Relaxed crystal structures

YB2 (P6/mmm), relaxed in r2SCAN+rVV10:
{"group": "P6/mmm", "cell": {"a": 3.294, "c": 3.859}, "sites": [["Y", "1a", 0, 0, 0], ["B", "2d", "1/3", "2/3", 0.5]]}

ScAl2 (Fd-3m), relaxed in r2SCAN+rVV10:
{"group": "Fd-3m", "origin": 2, "cell": {"a": 7.544}, "sites": [["Sc", "8a", 0.125, 0.125, 0.125], ["Al", "16d", 0.5, 0.5, 0.5]]}

ScIn2 (Cmmm), relaxed in r2SCAN+rVV10:
{"group": "Cmmm", "cell": {"a": 4.426, "b": 13.547, "c": 4.451}, "sites": [["Sc", "4i", 0, 0.3439, 0], ["In", "2a", 0, 0, 0], ["In", "2c", 0.5, 0, 0.5], ["In", "4j", 0, 0.1761, 0.5]]}

YbIn2 (P63/mmc), relaxed in r2SCAN+rVV10:
{"group": "P6_3/mmc", "cell": {"a": 4.865, "c": 7.497}, "sites": [["Yb", "2b", 0, 0, 0.25], ["In", "4f", "1/3", "2/3", 0.045]]}

CaIn2 (P63/mmc), relaxed in r2SCAN+rVV10:
{"group": "P6_3/mmc", "cell": {"a": 4.877, "c": 7.739}, "sites": [["Ca", "2b", 0, 0, 0.25], ["In", "4f", "1/3", "2/3", 0.0493]]}

LaAl2 (Fd-3m), relaxed in r2SCAN+rVV10:
{"group": "Fd-3m", "origin": 2, "cell": {"a": 8.111}, "sites": [["La", "8a", 0.125, 0.125, 0.125], ["Al", "16d", 0.5, 0.5, 0.5]]}
